Relaxed surfaces of GaAl4RhNi4 (R3m)

Miller indices refer to the conventional cell with roughly a = 4.0 Å, c = 24.8 Å. A slab's termination, or an adsorbate's site, needn't be the most stable one. Unless it was free, the lattice is the bulk crystal's, which may come from another functional.

A (11-20) slab (16 Al, 4 Ga, 16 Ni and 4 Rh atoms), relaxed in RPBE:
40
Lattice="7.2117 0 0 2.4039 8.5285 0 0 0 20.5855" pbc="T T F"
Ga 2.413 8.512 6.987
Al 4.786 1.738 7.085
Al 2.409 3.481 7.086
Al 7.217 5.177 7.123
Al 4.827 6.846 7.141
Rh 7.209 2.59 7.2
Ni 2.395 0.867 7.278
Ni 4.803 4.33 7.275
Ni 2.426 6.007 7.299
Ni 7.219 7.715 7.301
Al 1.16 1.731 9.21
Al 6.032 3.467 9.207
Al 3.638 5.184 9.242
Al 8.423 6.842 9.241
Ga 5.975 8.509 9.244
Ni 5.956 0.874 9.3
Rh 3.595 2.601 9.292
Ni 1.243 4.314 9.29
Ni 6.046 5.978 9.309
Ni 3.578 7.717 9.313
Ni 2.35 0.874 11.286
Rh 7.2 2.601 11.293
Ni 4.849 4.314 11.296
Al 7.244 5.184 11.343
Ni 2.44 5.978 11.277
Al 4.818 6.842 11.345
Ni 7.184 7.717 11.273
Ga 9.581 8.509 11.341
Al 4.765 1.731 11.375
Al 2.426 3.467 11.378
Ni 6.001 0.867 13.308
Ni 8.409 4.33 13.311
Ni 6.032 6.007 13.287
Ni 3.613 7.715 13.284
Rh 3.603 2.59 13.386
Al 8.432 6.846 13.445
Al 1.18 1.738 13.501
Al 6.015 3.481 13.499
Al 3.611 5.177 13.462
Ga 6.019 8.512 13.598

A (11-20) slab with H added as an adsorbate (16 Al, 4 Ga, 1 H, 16 Ni and 4 Rh atoms), relaxed in RPBE with the first 20 atoms held:
41
Lattice="7.2117 0 0 2.4039 8.5285 0 0 0 20.5855" pbc="T T F"
Ga 2.413 8.512 5.737
Al 4.786 1.738 5.835
Al 2.409 3.481 5.836
Rh 7.209 2.59 5.95
Al 7.217 5.177 5.873
Al 4.827 6.846 5.891
Ni 2.395 0.867 6.028
Ni 4.803 4.33 6.025
Ni 2.426 6.007 6.049
Ni 7.219 7.715 6.051
Ni 5.956 0.874 8.05
Al 1.16 1.731 7.96
Rh 3.595 2.601 8.042
Al 6.032 3.467 7.957
Ni 1.243 4.314 8.04
Al 3.638 5.184 7.992
Al 8.423 6.842 7.991
Ga 5.975 8.509 7.994
Ni 6.046 5.978 8.059
Ni 3.578 7.717 8.063
Ni 2.349 0.875 10.047
Ni 4.856 4.326 10.049
Ni 7.19 7.728 10.043
Ga 9.581 8.521 10.048
Al 4.781 1.738 10.134
Rh 7.215 2.6 10.056
Al 2.445 3.476 10.127
Al 7.235 5.181 10.094
Ni 2.436 6 10.051
Al 4.81 6.858 10.109
Ni 6.011 6.028 12.043
Ni 6.06 0.823 12.097
Rh 3.645 2.598 12.145
Ni 8.427 4.321 12.061
Ni 3.53 7.764 12.069
Al 1.235 1.799 12.225
Al 6.034 3.506 12.245
Al 3.614 5.187 12.21
Al 8.385 6.8 12.163
Ga 6.016 8.523 12.345
H 0.174 0.301 13.033

A (11-20) slab with H added as an adsorbate (16 Al, 4 Ga, 1 H, 16 Ni and 4 Rh atoms), relaxed in RPBE with the first 20 atoms held:
41
Lattice="7.2117 0 0 2.4039 8.5285 0 0 0 20.5855" pbc="T T F"
Ga 2.413 8.512 5.737
Al 4.786 1.738 5.835
Al 2.409 3.481 5.836
Rh 7.209 2.59 5.95
Al 7.217 5.177 5.873
Al 4.827 6.846 5.891
Ni 2.395 0.867 6.028
Ni 4.803 4.33 6.025
Ni 2.426 6.007 6.049
Ni 7.219 7.715 6.051
Ni 5.956 0.874 8.05
Al 1.16 1.731 7.96
Rh 3.595 2.601 8.042
Al 6.032 3.467 7.957
Ni 1.243 4.314 8.04
Al 3.638 5.184 7.992
Al 8.423 6.842 7.991
Ga 5.975 8.509 7.994
Ni 6.046 5.978 8.059
Ni 3.578 7.717 8.063
Ni 2.342 0.871 10.047
Ni 4.843 4.317 10.049
Ni 2.452 5.973 10.043
Ni 7.184 7.713 10.028
Al 4.753 1.742 10.133
Rh 7.202 2.607 10.053
Al 2.422 3.462 10.108
Al 7.25 5.179 10.1
Al 4.831 6.846 10.089
Ga 9.567 8.51 10.097
Ni 6.047 5.994 12.041
Ni 3.613 7.698 12.029
Ni 5.947 0.88 12.058
Ni 1.224 4.287 12.1
Al 1.128 1.676 12.221
Rh 3.52 2.614 12.19
Al 5.996 3.47 12.241
Al 3.65 5.217 12.175
Al 8.428 6.849 12.186
Ga 6.004 8.504 12.353
H 2.526 3.834 13.115

A (11-20) slab with H added as an adsorbate (16 Al, 4 Ga, 1 H, 16 Ni and 4 Rh atoms), relaxed in RPBE with the first 20 atoms held:
41
Lattice="7.2117 0 0 2.4039 8.5285 0 0 0 20.5855" pbc="T T F"
Ga 2.413 8.512 5.737
Al 4.786 1.738 5.835
Al 2.409 3.481 5.836
Rh 7.209 2.59 5.95
Al 7.217 5.177 5.873
Al 4.827 6.846 5.891
Ni 2.395 0.867 6.028
Ni 4.803 4.33 6.025
Ni 2.426 6.007 6.049
Ni 7.219 7.715 6.051
Ni 5.956 0.874 8.05
Al 1.16 1.731 7.96
Rh 3.595 2.601 8.042
Al 6.032 3.467 7.957
Ni 1.243 4.314 8.04
Al 3.638 5.184 7.992
Al 8.423 6.842 7.991
Ga 5.975 8.509 7.994
Ni 6.046 5.978 8.059
Ni 3.578 7.717 8.063
Ni 2.359 0.876 10.045
Rh 7.203 2.599 10.046
Ni 4.862 4.315 10.05
Ni 2.432 5.976 10.04
Al 4.774 1.736 10.107
Al 2.441 3.459 10.137
Al 7.252 5.182 10.091
Al 4.799 6.835 10.094
Ni 7.172 7.722 10.052
Ga 9.569 8.517 10.1
Ni 6.022 5.994 12.034
Ni 3.567 7.72 12.039
Ni 5.954 0.873 12.105
Ni 1.231 4.312 12.057
Al 1.193 1.741 12.237
Rh 3.663 2.523 12.187
Al 6.067 3.527 12.214
Al 3.613 5.166 12.208
Al 8.421 6.827 12.208
Ga 5.95 8.45 12.297
H 5.172 2.032 13.114

A (11-20) slab with H added as an adsorbate (16 Al, 4 Ga, 1 H, 16 Ni and 4 Rh atoms), relaxed in RPBE with the first 20 atoms held:
41
Lattice="7.2117 0 0 2.4039 8.5285 0 0 0 20.5855" pbc="T T F"
Ga 2.413 8.512 5.737
Al 4.786 1.738 5.835
Al 2.409 3.481 5.836
Rh 7.209 2.59 5.95
Al 7.217 5.177 5.873
Al 4.827 6.846 5.891
Ni 2.395 0.867 6.028
Ni 4.803 4.33 6.025
Ni 2.426 6.007 6.049
Ni 7.219 7.715 6.051
Ni 5.956 0.874 8.05
Al 1.16 1.731 7.96
Rh 3.595 2.601 8.042
Al 6.032 3.467 7.957
Ni 1.243 4.314 8.04
Al 3.638 5.184 7.992
Al 8.423 6.842 7.991
Ga 5.975 8.509 7.994
Ni 6.046 5.978 8.059
Ni 3.578 7.717 8.063
Ni 4.848 4.314 10.045
Ni 2.422 5.969 10.026
Ni 7.176 7.697 10.036
Ni 2.375 0.901 10.068
Al 4.783 1.721 10.114
Rh 7.195 2.594 10.051
Al 2.421 3.464 10.138
Al 7.238 5.173 10.088
Al 4.8 6.842 10.089
Ga 9.589 8.5 10.082
Ni 6.015 0.811 12.041
Ni 6.001 5.99 12.016
Ni 3.581 7.701 12.044
Ni 8.387 4.316 12.065
Rh 3.637 2.512 12.182
Al 6.017 3.482 12.233
Al 3.582 5.165 12.173
Al 8.412 6.815 12.207
Al 1.178 1.724 12.252
Ga 5.994 8.46 12.331
H 4.529 3.077 13.478

A (1 0 -1 10) slab (16 Al, 4 Ga, 16 Ni and 4 Rh atoms), relaxed in RPBE with the first 20 atoms held:
40
Lattice="4.1637 0 0 0 14.7379 0 0 0 20.6926" pbc="T T F"
Ga 0 5.97 5.816
Al 0 11.886 5.807
Al 0 0.094 5.864
Al 0 3.024 5.94
Al 0 8.886 5.864
Rh 2.082 10.39 6.038
Ni 2.082 1.546 6.064
Ni 2.082 4.525 6.076
Ni 2.082 7.416 6.107
Ni 2.082 13.354 6.054
Al 2.082 0.097 8.007
Ni 0 1.547 8.04
Al 2.082 3.039 8.015
Ni 0 10.384 8.048
Rh 0 13.335 8.043
Ni 0 4.484 8.055
Al 2.082 5.951 8.064
Ni 0 7.434 8.052
Ga 2.082 8.874 8.099
Al 2.082 11.844 8.068
Al 0 0.07 10.13
Rh 2.082 1.567 10.074
Al 0 3.05 10.13
Ni 2.082 4.496 10.086
Al 0 5.951 10.12
Ni 2.082 7.382 10.095
Al 0 8.879 10.122
Ni 2.082 10.364 10.093
Ni 2.082 13.364 10.103
Ga 0 11.837 10.167
Ni 0 1.501 12.11
Ni 0 7.433 12.074
Ni 0 10.335 12.071
Ni 0 13.375 12.092
Rh 0 4.478 12.165
Al 2.082 8.897 12.226
Al 2.082 11.833 12.228
Al 2.082 2.984 12.334
Al 2.082 5.995 12.286
Ga 2.082 0.045 12.424

A (1 0 -1 10) slab with H added as an adsorbate (32 Al, 8 Ga, 1 H, 32 Ni and 8 Rh atoms), relaxed in RPBE with the first 40 atoms held:
81
Lattice="8.3274 0 0 0 14.7379 0 0 0 20.6926" pbc="T T F"
Ga 2.082 0.035 5.742
Ga 6.246 0.035 5.742
Al 2.082 2.987 5.847
Al 6.246 2.987 5.847
Al 2.082 5.99 5.9
Al 6.246 5.99 5.9
Al 2.082 8.898 5.927
Al 6.246 8.898 5.927
Al 2.082 11.83 5.92
Al 6.246 11.83 5.92
Rh 0 4.474 6.049
Rh 4.164 4.474 6.049
Ni 0 1.499 6.071
Ni 4.164 1.499 6.071
Ni 0 7.431 6.104
Ni 4.164 7.431 6.104
Ni 0 10.337 6.078
Ni 4.164 10.337 6.078
Ni 0 13.358 6.073
Ni 4.164 13.358 6.073
Al 0 0.047 8.038
Al 4.164 0.047 8.038
Al 0 8.892 8.041
Al 4.164 8.892 8.041
Ga 0 11.815 8.007
Ga 4.164 11.815 8.007
Rh 2.082 1.538 8.063
Rh 6.246 1.538 8.063
Al 0 3.038 8.099
Al 4.164 3.038 8.099
Ni 2.082 4.488 8.066
Ni 6.246 4.488 8.066
Al 0 5.979 8.091
Al 4.164 5.979 8.091
Ni 2.082 7.425 8.051
Ni 6.246 7.425 8.051
Ni 2.082 10.375 8.054
Ni 6.246 10.375 8.054
Ni 2.082 13.325 8.058
Ni 6.246 13.325 8.058
Ni 0.001 1.529 10.118
Ni 4.162 1.529 10.117
Ni 0.002 4.508 10.101
Ni 4.16 4.508 10.101
Al 2.081 5.957 10.11
Al 6.244 5.954 10.104
Ni 0.004 7.456 10.082
Ni 4.158 7.458 10.084
Ga 2.082 8.904 10.125
Ga 6.245 8.888 10.099
Ni 0.007 10.371 10.094
Ni 4.158 10.372 10.091
Al 2.082 11.82 10.127
Al 6.246 11.821 10.147
Rh 0.006 13.301 10.11
Rh 4.16 13.299 10.106
Al 2.083 0.08 10.18
Al 6.246 0.085 10.165
Al 2.081 3.035 10.164
Al 6.245 3.038 10.162
Ni 2.081 1.54 12.107
Ni 6.245 1.543 12.1
Ni 2.08 4.526 12.093
Ni 6.244 4.533 12.09
Ni 2.08 7.426 12.075
Ni 6.243 7.413 12.067
Ni 6.239 13.361 12.123
Al 0 3.026 12.218
Al 4.162 3.026 12.218
Rh 6.24 10.354 12.165
Rh 2.067 10.466 12.225
Ni 2.071 13.298 12.154
Al 4.161 0.096 12.286
Al 8.326 0.095 12.292
Ga 0 5.973 12.346
Ga 4.16 5.974 12.346
Al 0.01 8.869 12.308
Al 4.145 8.873 12.306
Al 4.226 11.88 12.325
Al 8.257 11.877 12.331
H 2.36 11.966 13.211

A (1 0 -1 10) slab with H added as an adsorbate (32 Al, 8 Ga, 1 H, 32 Ni and 8 Rh atoms), relaxed in RPBE with the first 40 atoms held:
81
Lattice="8.3274 0 0 0 14.7379 0 0 0 20.6926" pbc="T T F"
Ga 2.082 0.035 5.742
Ga 6.246 0.035 5.742
Al 2.082 2.987 5.847
Al 6.246 2.987 5.847
Al 2.082 5.99 5.9
Al 6.246 5.99 5.9
Al 2.082 8.898 5.927
Al 6.246 8.898 5.927
Al 2.082 11.83 5.92
Al 6.246 11.83 5.92
Rh 0 4.474 6.049
Rh 4.164 4.474 6.049
Ni 0 1.499 6.071
Ni 4.164 1.499 6.071
Ni 0 7.431 6.104
Ni 4.164 7.431 6.104
Ni 0 10.337 6.078
Ni 4.164 10.337 6.078
Ni 0 13.358 6.073
Ni 4.164 13.358 6.073
Al 0 0.047 8.038
Al 4.164 0.047 8.038
Al 0 8.892 8.041
Al 4.164 8.892 8.041
Ga 0 11.815 8.007
Ga 4.164 11.815 8.007
Rh 2.082 1.538 8.063
Rh 6.246 1.538 8.063
Al 0 3.038 8.099
Al 4.164 3.038 8.099
Ni 2.082 4.488 8.066
Ni 6.246 4.488 8.066
Al 0 5.979 8.091
Al 4.164 5.979 8.091
Ni 2.082 7.425 8.051
Ni 6.246 7.425 8.051
Ni 2.082 10.375 8.054
Ni 6.246 10.375 8.054
Ni 2.082 13.325 8.058
Ni 6.246 13.325 8.058
Ni 4.167 1.527 10.118
Ni 8.325 1.527 10.118
Ni 0 4.506 10.101
Ni 4.164 4.506 10.101
Al 2.082 5.95 10.107
Al 6.246 5.954 10.107
Ni 0.003 7.452 10.088
Ni 4.161 7.452 10.088
Ga 2.082 8.877 10.118
Ga 6.246 8.894 10.101
Ni 0.035 10.375 10.092
Ni 4.128 10.375 10.092
Al 6.246 11.822 10.145
Al 2.082 11.856 10.148
Rh 4.167 13.308 10.103
Rh 8.324 13.308 10.103
Al 2.082 0.089 10.162
Al 6.246 0.083 10.172
Al 2.082 3.034 10.162
Al 6.246 3.036 10.16
Ni 2.082 1.534 12.106
Ni 6.246 1.543 12.103
Ni 2.082 4.518 12.094
Ni 6.246 4.529 12.09
Ni 2.082 7.384 12.08
Ni 6.246 7.418 12.071
Ni 6.246 13.336 12.13
Ni 2.082 13.389 12.121
Al 0 3.023 12.218
Al 4.164 3.023 12.218
Rh 2.082 10.419 12.234
Rh 6.246 10.375 12.151
Al 4.171 0.094 12.3
Al 8.32 0.094 12.3
Al 0.01 8.876 12.307
Al 4.153 8.876 12.307
Ga 4.167 5.964 12.352
Ga 8.324 5.964 12.352
Al 4.175 11.874 12.351
Al 8.316 11.874 12.351
H 2.082 10.717 13.813
